Relaxed structures from a DFT study of an adlayer of TaCp on Si-terminated TaSi2(10-12)

They can include metastable forms and reference structures, such as a clean host or a free molecule. Learned potentials proposed many of the starting structures, and made any amorphous part.

A slab (C40H40Si60Ta35, net moment 1 μB), relaxed in rev-vdW-DF2 with the first 45 atoms held:
175
Lattice="14.3049 0 0 -4.6427 10.6756 0 0 0 27.5" pbc="T T F"
Si 10.787 1.638 6
Si 6.519 2.264 6.038
Si -0.298 5.197 6
Si 9.74 5.822 6.038
Si 2.923 8.755 6
Si -1.344 9.381 6.038
Si 13.721 0.529 6.488
Si 2.636 4.087 6.488
Si 5.857 7.646 6.488
Ta 8.317 0.564 6.88
Si 4.068 1.101 6.86
Ta 11.538 4.123 6.88
Si 7.289 4.66 6.86
Ta 0.454 7.681 6.88
Si 10.509 8.218 6.86
Ta 0.257 3.004 7.31
Ta 3.478 6.563 7.31
Ta 6.698 10.121 7.31
Ta 1.67 0.107 7.74
Ta 4.891 3.665 7.74
Ta 8.112 7.224 7.74
Si 9.069 3.049 7.759
Si -2.015 6.607 7.759
Si 1.205 10.166 7.759
Si 12.182 1.921 8.132
Si 1.098 5.48 8.132
Si 4.319 9.038 8.132
Si 6.761 2.045 8.581
Si 2.493 2.671 8.62
Si 9.981 5.604 8.581
Si 5.714 6.229 8.62
Si -1.103 9.162 8.581
Si 8.935 9.788 8.62
Si 9.695 0.936 9.069
Si -1.389 4.494 9.069
Si 1.831 8.053 9.069
Si 0.042 1.508 9.442
Si 3.263 5.067 9.442
Si 6.483 8.625 9.442
Ta 4.291 0.971 9.461
Ta 7.512 4.53 9.461
Ta 10.733 8.088 9.461
Ta 10.536 3.411 9.891
Ta -0.548 6.97 9.891
Ta 2.672 10.528 9.891
Ta 11.925 0.498 10.278
Si 5.047 3.482 10.307
Ta 0.853 4.059 10.314
Si 8.254 7.05 10.348
Ta 4.078 7.61 10.31
Si -2.838 10.59 10.346
Si 8.216 2.297 10.696
Si 11.45 5.862 10.666
Si 0.344 9.404 10.679
Si 2.762 2.483 11.142
Si 12.775 3.044 11.128
Si 1.722 6.594 11.174
Si 4.938 10.172 11.175
Si 5.979 6.091 11.336
Si 8.996 4.955 11.429
Si 9.201 9.627 11.366
Si 5.71 1.393 11.55
Si -2.2 8.534 11.735
Ta 0.252 1.437 12.047
Ta 3.564 4.921 12.065
Si -0.747 5.46 12.066
Ta 6.793 8.511 12.131
Si 2.546 9.03 12.142
Si 10.297 1.937 12.245
Ta 3.418 0.212 12.322
Ta 6.627 3.784 12.295
Ta 9.885 7.327 12.348
Si 12.203 0.317 12.815
Ta 7.889 0.864 12.833
Ta 11.08 4.499 12.828
Ta 0.067 7.986 12.838
Si 1.158 4.035 12.942
Si 4.334 7.373 12.951
Si 3.021 2.473 13.587
Si 12.856 2.844 13.566
Si 4.936 9.756 13.635
Si 0.954 10.26 13.565
Si 8.543 4.913 13.744
Si 1.978 6.493 13.714
Si -2.077 6.615 13.667
Si 1.518 0.411 14.048
Ta 5.582 2.061 14.056
Si 7.995 7.286 14.131
Ta 5.965 5.708 14.215
Ta 9.045 9.601 14.552
H 11.259 0.779 14.827
H 8.685 1.549 14.818
Ta -2.364 8.828 14.804
Ta 0.655 2.563 14.969
H 3.459 5.878 14.992
H 2.62 4.225 15.138
Ta 10.206 6.292 15.157
C 7.717 1.208 15.294
H 0.052 5.043 15.341
H 6.532 8.806 15.403
H 2.882 9.661 15.645
C 11.781 0.301 15.678
H 4.134 0.516 15.669
H 11.298 3.446 15.73
H 7.108 3.273 15.774
H 4.742 8.045 15.813
H 0.552 8.709 15.826
C 6.897 2.221 15.922
C 4.181 5.873 15.908
C 5.06 7.014 15.972
C 2.044 4.114 16.061
C 6.994 9.535 16.072
C -0.965 10.322 16.128
C 2.956 10.65 16.129
C 13.073 0.747 16.162
C 0.612 4.63 16.204
C 4.996 4.703 16.171
C -0.42 9.021 16.193
H 13.256 1.805 16.34
H 4.61 3.696 16.281
C 10.885 4.268 16.306
H 8.739 3.752 16.361
Ta 2.064 6.277 16.482
C 6.298 6.577 16.507
C 9.518 4.451 16.632
C 6.262 5.172 16.617
Ta 9.825 0.038 16.759
H 1.782 0.486 16.847
C 2.15 2.871 16.817
H -1.626 5.477 16.813
H 7.12 7.2 16.814
C 8.247 9.195 16.757
C -2.22 10.3 16.771
H 3.059 2.289 16.945
C 11.612 5.335 16.896
C -1.355 8.189 16.869
C 9.02 10.356 16.888
C 6.213 1.62 17.04
C -0.036 3.609 17.039
H 7.051 4.571 17.048
C 6.59 0.303 17.125
H -1.183 7.154 17.116
C -2.479 8.989 17.221
H 8.482 8.264 17.262
H -1.052 3.651 17.415
C 9.398 5.628 17.423
C 0.922 2.661 17.467
H -4.411 10.443 17.517
C 10.699 6.162 17.596
H 5.518 2.129 17.71
H -3.365 8.688 17.758
H 1.531 10.264 17.829
H 8.495 6.005 17.894
H 3.468 8.501 17.994
H 11.168 2.478 18.074
H 0.704 1.846 18.156
H 10.959 6.982 18.249
H 0.748 8.431 18.22
H 8.484 2.24 18.326
C 1.427 7.593 18.318
C 2.858 7.636 18.252
C 10.632 1.582 18.372
C 9.217 1.46 18.514
H 4.393 6.033 18.557
C 1.046 6.253 18.627
C 3.348 6.335 18.551
H 12.258 0.084 18.679
C 11.203 0.327 18.715
C 2.243 5.483 18.77
H 0.035 5.885 18.781
C 8.929 0.128 18.942
H 2.293 4.418 18.98
C 5.519 10.09 19.03
H 3.305 10.408 19.175
H 5.644 9.051 19.327

A slab (C40H40Si60Ta35, net moment 1.1 μB), relaxed in rev-vdW-DF2 with the first 45 atoms held:
175
Lattice="14.3049 0 0 -4.6427 10.6756 0 0 0 27.5" pbc="T T F"
Si 10.787 1.638 6
Si 6.519 2.264 6.038
Si -0.298 5.197 6
Si 9.74 5.822 6.038
Si 2.923 8.755 6
Si -1.344 9.381 6.038
Si 13.721 0.529 6.488
Si 2.636 4.087 6.488
Si 5.857 7.646 6.488
Ta 8.317 0.564 6.88
Si 4.068 1.101 6.86
Ta 11.538 4.123 6.88
Si 7.289 4.66 6.86
Ta 0.454 7.681 6.88
Si 10.509 8.218 6.86
Ta 0.257 3.004 7.31
Ta 3.478 6.563 7.31
Ta 6.698 10.121 7.31
Ta 1.67 0.107 7.74
Ta 4.891 3.665 7.74
Ta 8.112 7.224 7.74
Si 9.069 3.049 7.759
Si -2.015 6.607 7.759
Si 1.205 10.166 7.759
Si 12.182 1.921 8.132
Si 1.098 5.48 8.132
Si 4.319 9.038 8.132
Si 6.761 2.045 8.581
Si 2.493 2.671 8.62
Si 9.981 5.604 8.581
Si 5.714 6.229 8.62
Si -1.103 9.162 8.581
Si 8.935 9.788 8.62
Si 9.695 0.936 9.069
Si -1.389 4.494 9.069
Si 1.831 8.053 9.069
Si 0.042 1.508 9.442
Si 3.263 5.067 9.442
Si 6.483 8.625 9.442
Ta 4.291 0.971 9.461
Ta 7.512 4.53 9.461
Ta 10.733 8.088 9.461
Ta 10.536 3.411 9.891
Ta -0.548 6.97 9.891
Ta 2.672 10.528 9.891
Ta 11.935 0.518 10.348
Si 5.046 3.478 10.303
Ta 0.851 4.055 10.297
Ta 4.079 7.614 10.318
Si -2.801 10.572 10.306
Si 8.258 7.04 10.369
Si 8.226 2.287 10.71
Si 11.432 5.879 10.7
Si 0.329 9.413 10.701
Si 2.762 2.457 11.101
Si 12.748 3.074 11.163
Si 1.706 6.602 11.175
Si 9.201 9.612 11.187
Si 4.941 10.181 11.208
Si 5.966 6.074 11.353
Si 9.007 4.952 11.456
Si 5.685 1.363 11.564
Si -2.213 8.5 11.722
Ta 0.311 1.498 11.942
Ta 3.532 4.913 12.048
Si -0.772 5.479 12.126
Ta 6.799 8.516 12.15
Si 2.523 9.031 12.158
Si 10.298 1.941 12.273
Ta 6.632 3.752 12.285
Ta 3.312 0.217 12.422
Ta 9.835 7.415 12.429
Ta 7.871 0.843 12.849
Ta 0.023 7.993 12.85
Si 1.119 3.992 12.898
Ta 11.096 4.496 12.876
Si 12.32 0.277 12.971
Si 4.324 7.34 12.963
Si -3.71 10.116 13.261
Si 3.108 2.578 13.476
Si 12.821 2.709 13.613
Si 0.892 10.247 13.607
Si 1.906 6.429 13.697
Si -2.133 6.682 13.732
Si 4.896 9.692 13.655
Si 8.532 4.856 13.769
Ta 5.6 2.038 14.071
Ta 5.891 5.569 14.222
Si 7.891 7.166 14.167
Ta 0.769 2.259 14.757
H 8.669 1.406 14.913
H 3.426 5.715 14.92
H 11.188 0.528 15.042
Ta 8.823 9.329 15.012
H 2.625 4.092 15.063
H 0.006 4.877 15.137
Ta -2.647 8.765 15.08
Ta 10.164 6.247 15.262
C 7.689 1.101 15.375
H 3.813 0.484 15.663
H 6.345 8.622 15.705
H 2.796 9.544 15.662
H 11.323 3.419 15.781
H 4.63 7.875 15.811
C 11.637 0.082 15.948
H 7.116 3.17 15.86
C 1.985 3.936 15.933
C 4.093 5.705 15.871
H 0.318 8.713 15.888
C 6.861 2.125 15.967
C 0.539 4.396 15.97
C 4.966 6.851 15.964
C 4.913 4.533 16.146
C -1.224 10.314 16.213
C 2.832 10.529 16.16
H 4.519 3.531 16.271
C -0.629 9.027 16.318
H 13.235 1.526 16.408
H 8.753 3.637 16.393
C 10.887 4.216 16.377
Ta 1.96 6.09 16.397
C 6.774 9.347 16.398
C 12.905 0.505 16.475
C 6.197 6.412 16.519
C 6.163 5.011 16.629
C 2.08 2.691 16.685
C 9.51 4.351 16.687
C -0.128 3.382 16.773
H 7.04 7.015 16.803
H 3 2.167 16.924
H -1.662 5.465 16.93
C -2.433 10.284 16.943
Ta 4.984 10.619 16.941
H 1.513 0.42 17.013
C 6.07 1.515 17.006
C 11.576 5.293 16.995
C 6.407 0.185 17.086
H -1.172 3.406 17.062
H 6.952 4.423 17.078
C -1.477 8.218 17.121
C 7.982 9 17.169
C 0.818 2.477 17.285
C 8.792 10.151 17.286
H -1.273 7.198 17.407
C 9.345 5.507 17.496
C -2.6 8.995 17.496
H 5.351 2.025 17.648
C 10.625 6.082 17.693
H 8.144 8.095 17.747
H 1.285 10.143 17.747
H 8.42 5.858 17.944
H 9.646 10.245 17.945
H 0.576 1.703 18.01
H 3.401 8.251 18.007
H -3.425 8.691 18.125
C 1.333 7.388 18.249
C 2.763 7.392 18.218
H 0.688 8.252 18.165
H 10.806 2.451 18.295
H 10.841 6.915 18.346
H 8.127 2.094 18.429
H 4.244 5.739 18.522
C 0.905 6.05 18.518
C 3.209 6.07 18.497
C 10.296 1.534 18.576
C 8.883 1.349 18.661
C 2.077 5.245 18.672
H -0.116 5.705 18.655
C 10.905 0.307 18.948
H 2.094 4.176 18.863
H 11.971 0.113 18.954
C 8.632 0.004 19.071
C 5.249 10.023 19.216
H 3.016 10.238 19.252
H 5.408 8.99 19.519

A slab (C40H40Si60Ta35, net moment 1.1 μB), relaxed in rev-vdW-DF2 with the first 45 atoms held:
175
Lattice="14.3049 0 0 -4.6427 10.6756 0 0 0 27.5" pbc="T T F"
Si 10.787 1.638 6
Si 6.519 2.264 6.038
Si -0.298 5.197 6
Si 9.74 5.822 6.038
Si 2.923 8.755 6
Si -1.344 9.381 6.038
Si 13.721 0.529 6.488
Si 2.636 4.087 6.488
Si 5.857 7.646 6.488
Ta 8.317 0.564 6.88
Si 4.068 1.101 6.86
Ta 11.538 4.123 6.88
Si 7.289 4.66 6.86
Ta 0.454 7.681 6.88
Si 10.509 8.218 6.86
Ta 0.257 3.004 7.31
Ta 3.478 6.563 7.31
Ta 6.698 10.121 7.31
Ta 1.67 0.107 7.74
Ta 4.891 3.665 7.74
Ta 8.112 7.224 7.74
Si 9.069 3.049 7.759
Si -2.015 6.607 7.759
Si 1.205 10.166 7.759
Si 12.182 1.921 8.132
Si 1.098 5.48 8.132
Si 4.319 9.038 8.132
Si 6.761 2.045 8.581
Si 2.493 2.671 8.62
Si 9.981 5.604 8.581
Si 5.714 6.229 8.62
Si -1.103 9.162 8.581
Si 8.935 9.788 8.62
Si 9.695 0.936 9.069
Si -1.389 4.494 9.069
Si 1.831 8.053 9.069
Si 0.042 1.508 9.442
Si 3.263 5.067 9.442
Si 6.483 8.625 9.442
Ta 4.291 0.971 9.461
Ta 7.512 4.53 9.461
Ta 10.733 8.088 9.461
Ta 10.536 3.411 9.891
Ta -0.548 6.97 9.891
Ta 2.672 10.528 9.891
Ta 11.936 0.515 10.35
Si 5.045 3.478 10.303
Ta 0.851 4.053 10.298
Ta 4.08 7.613 10.321
Si -2.8 10.57 10.305
Si 8.258 7.039 10.369
Si 8.227 2.285 10.71
Si 11.433 5.878 10.7
Si 0.329 9.414 10.702
Si 2.762 2.455 11.098
Si 12.749 3.07 11.162
Si 1.707 6.602 11.18
Si 9.204 9.609 11.186
Si 4.942 10.179 11.213
Si 5.965 6.072 11.356
Si 9.008 4.951 11.457
Si 5.685 1.359 11.566
Si -2.214 8.499 11.724
Ta 0.313 1.492 11.935
Ta 3.531 4.91 12.05
Si -0.769 5.474 12.125
Ta 6.802 8.515 12.148
Si 2.524 9.028 12.162
Si 10.297 1.938 12.269
Ta 6.634 3.747 12.282
Ta 3.308 0.218 12.426
Ta 9.837 7.411 12.429
Ta 7.872 0.84 12.85
Ta 0.023 7.991 12.846
Si 1.115 3.98 12.9
Ta 11.099 4.488 12.874
Si 12.327 0.268 12.977
Si 4.328 7.334 12.969
Si -3.714 10.113 13.266
Si 3.109 2.579 13.47
Si 12.82 2.689 13.611
Si 0.89 10.248 13.604
Si 1.893 6.413 13.71
Si -2.13 6.673 13.726
Si 4.898 9.682 13.664
Si 8.534 4.838 13.769
Ta 5.596 2.043 14.072
Ta 5.89 5.544 14.228
Si 7.891 7.144 14.164
Ta 0.771 2.218 14.746
H 8.667 1.377 14.912
H 3.458 5.663 14.904
Ta 8.831 9.3 15.016
H 11.205 0.487 15.054
H 2.636 4.057 15.068
H 0.014 4.832 15.144
Ta -2.639 8.751 15.076
Ta 10.171 6.221 15.258
C 7.688 1.065 15.373
H 2.8 9.505 15.639
H 3.842 0.44 15.68
H 6.358 8.577 15.706
H 11.316 3.375 15.753
H 4.63 7.835 15.826
H 7.115 3.126 15.881
C 1.994 3.89 15.934
C 4.098 5.66 15.869
H 0.334 8.661 15.867
C 11.651 0.037 15.96
C 6.859 2.081 15.975
C 0.549 4.348 15.975
C 4.969 6.811 15.969
C 4.927 4.487 16.138
C 2.835 10.486 16.145
C -1.198 10.267 16.223
H 4.533 3.486 16.278
C -0.61 8.974 16.304
H 13.246 1.48 16.424
H 8.75 3.607 16.376
C 10.887 4.172 16.354
Ta 1.97 6.038 16.407
C 6.789 9.3 16.401
C 12.916 0.46 16.491
C 6.197 6.373 16.532
C 6.17 4.973 16.635
C 2.09 2.638 16.674
C 9.513 4.315 16.672
C -0.117 3.33 16.772
H 7.036 6.978 16.823
H 3.012 2.112 16.905
H -1.65 5.404 16.907
Ta 4.991 10.569 16.931
C 6.076 1.461 17.014
C 11.587 5.24 16.976
C -2.401 10.233 16.962
C 6.415 0.131 17.079
H 1.55 0.371 17.052
H -1.161 3.352 17.064
H 6.962 4.389 17.085
C -1.457 8.159 17.101
C 7.996 8.951 17.172
C 0.83 2.421 17.276
C 8.807 10.102 17.295
H -1.256 7.133 17.371
C 9.36 5.465 17.49
C -2.572 8.937 17.497
H 5.358 1.965 17.663
C 10.645 6.029 17.685
H 8.163 8.042 17.741
H 1.299 10.082 17.736
H 8.44 5.818 17.947
H 0.588 1.644 17.998
H 3.41 8.193 18.026
H 9.663 10.189 17.953
H -3.396 8.63 18.126
C 2.774 7.332 18.235
H 0.696 8.188 18.184
H 10.823 2.394 18.286
H 10.871 6.855 18.344
C 1.344 7.324 18.265
H 8.142 2.053 18.411
H 4.259 5.68 18.527
C 0.92 5.983 18.527
C 3.224 6.009 18.506
C 8.893 1.304 18.645
C 10.306 1.48 18.568
C 2.093 5.18 18.677
H -0.102 5.636 18.661
C 10.907 0.251 18.945
H 2.112 4.111 18.863
H 11.972 0.05 18.957
C 3.989 10.636 19.059
C 5.244 9.973 19.211
H 3.012 10.201 19.238
H 5.396 8.94 19.517

A slab (C40H40Si60Ta35, net moment 2.1 μB), relaxed in rev-vdW-DF2 with the first 45 atoms held:
175
Lattice="14.3049 0 0 -4.6427 10.6756 0 0 0 27.5" pbc="T T F"
Si 10.787 1.638 6
Si 6.519 2.264 6.038
Si -0.298 5.197 6
Si 9.74 5.822 6.038
Si 2.923 8.755 6
Si -1.344 9.381 6.038
Si 13.721 0.529 6.488
Si 2.636 4.087 6.488
Si 5.857 7.646 6.488
Ta 8.317 0.564 6.88
Si 4.068 1.101 6.86
Ta 11.538 4.123 6.88
Si 7.289 4.66 6.86
Ta 0.454 7.681 6.88
Si 10.509 8.218 6.86
Ta 0.257 3.004 7.31
Ta 3.478 6.563 7.31
Ta 6.698 10.121 7.31
Ta 1.67 0.107 7.74
Ta 4.891 3.665 7.74
Ta 8.112 7.224 7.74
Si 9.069 3.049 7.759
Si -2.015 6.607 7.759
Si 1.205 10.166 7.759
Si 12.182 1.921 8.132
Si 1.098 5.48 8.132
Si 4.319 9.038 8.132
Si 6.761 2.045 8.581
Si 2.493 2.671 8.62
Si 9.981 5.604 8.581
Si 5.714 6.229 8.62
Si -1.103 9.162 8.581
Si 8.935 9.788 8.62
Si 9.695 0.936 9.069
Si -1.389 4.494 9.069
Si 1.831 8.053 9.069
Si 0.042 1.508 9.442
Si 3.263 5.067 9.442
Si 6.483 8.625 9.442
Ta 4.291 0.971 9.461
Ta 7.512 4.53 9.461
Ta 10.733 8.088 9.461
Ta 10.536 3.411 9.891
Ta -0.548 6.97 9.891
Ta 2.672 10.528 9.891
Ta 11.938 0.47 10.297
Si 5.047 3.495 10.336
Ta 0.86 4.047 10.294
Si 8.27 7.025 10.312
Ta 4.074 7.63 10.334
Si -2.782 10.582 10.345
Si 8.191 2.318 10.72
Si 11.42 5.872 10.673
Si 0.306 9.432 10.731
Si 12.786 3.019 11.122
Si 2.769 2.484 11.215
Si 5.971 6.054 11.211
Si 1.687 6.676 11.204
Si 9.21 9.576 11.211
Si 4.926 10.154 11.186
Si 5.686 1.423 11.609
Si 8.932 4.95 11.568
Si -2.207 8.522 11.755
Ta 0.29 1.425 11.931
Ta 3.474 4.969 12.024
Si -0.71 5.443 12.056
Ta 6.792 8.486 12.075
Si 10.303 1.89 12.191
Si 2.623 8.941 12.289
Ta 9.822 7.33 12.386
Ta 6.573 3.847 12.463
Ta 3.258 0.317 12.551
Ta 11.149 4.332 12.714
Si 12.146 0.216 12.911
Ta 7.917 0.883 12.881
Si 1.108 3.882 12.919
Ta 0.009 8.008 12.939
Si 4.503 7.363 12.981
Si -3.95 10.095 13.426
Si 0.966 10.338 13.367
Si 7.566 6.219 13.547
Si 12.77 2.482 13.592
Si 1.673 6.141 13.639
Si 3.352 2.8 13.687
Si 8.829 3.792 13.662
Si -2.208 6.348 13.704
Si 5.131 9.874 13.737
Ta 5.799 1.942 14.322
Ta 4.93 5.009 14.412
Ta -2.388 8.566 14.63
Ta 0.825 2.112 14.691
Ta 8.699 8.358 14.796
Ta 9.962 5.824 15.093
H 0.815 8.598 15.085
H 12.07 0.386 15.274
H 6.597 8.415 15.281
H 2.931 9.262 15.328
H 8.776 1.274 15.375
H -0.675 4.228 15.402
H 1.99 4.517 15.426
C 7.723 0.841 15.453
C -0.225 8.531 15.454
H 3.988 0.091 15.628
H 4.773 7.846 15.627
H 11.43 3.224 15.841
H -0.73 6.43 15.832
C 7.774 10.189 15.837
C -0.91 9.751 15.903
C 4.841 6.822 15.98
C 2.997 10.105 16.039
C 1.448 3.88 16.142
H 7.029 6.34 16.062
H 8.782 3.05 16.167
C -0.045 3.804 16.197
H 2.689 6.365 16.233
C 6.958 8.996 16.214
H 0.192 0.086 16.323
C 6.762 1.694 16.279
C 3.723 6.018 16.313
C 6.008 6.052 16.254
C 10.811 3.949 16.363
C -0.561 7.433 16.433
C 9.396 3.882 16.484
C 9.038 10.078 16.463
Ta 5.171 10.318 16.564
C -0.348 2.479 16.749
C 1.961 2.636 16.716
H 7.155 2.61 16.725
H 3.001 2.352 16.846
C 4.194 4.784 16.824
C 5.601 4.801 16.781
C -1.865 9.361 16.862
H 12.96 2.117 16.985
C 11.247 5.126 17.02
C -1.821 7.961 17.013
C 1.898 10.165 17.016
H 6.244 4.008 17.137
C 7.882 8.202 17.054
C 6.079 0.753 17.184
C 0.867 1.895 17.188
H 3.598 3.994 17.242
C 8.961 5.014 17.221
H -2.015 5.41 17.157
C 9.098 8.887 17.204
Ta 0.536 5.743 17.257
H -2.559 10.027 17.369
H 7.946 5.225 17.531
C 10.1 5.783 17.547
H 1.493 9.273 17.497
H 7.61 7.305 17.595
H -2.437 7.421 17.719
H 0.956 0.994 17.787
H 9.954 8.563 17.785
H 5.293 1.05 17.884
H 10.759 2.158 18.124
H 10.085 6.677 18.16
C 10.368 1.164 18.326
H 8.152 1.495 18.362
C 8.994 0.823 18.487
H 7.564 10.573 18.495
C 6.483 10.656 18.552
C 5.581 9.587 18.814
C 4.262 10.112 18.788
H 2.762 6.946 19.003
H 5.854 8.551 18.997
H 3.344 9.56 18.955
H 2.491 4.262 19.118
C 1.824 6.407 19.124
C 1.685 4.988 19.185
C 0.297 4.688 19.317
C 0.527 6.989 19.273
H 0.293 8.05 19.266
H -0.143 3.695 19.363
C -0.421 5.927 19.375
H -1.494 6.031 19.509
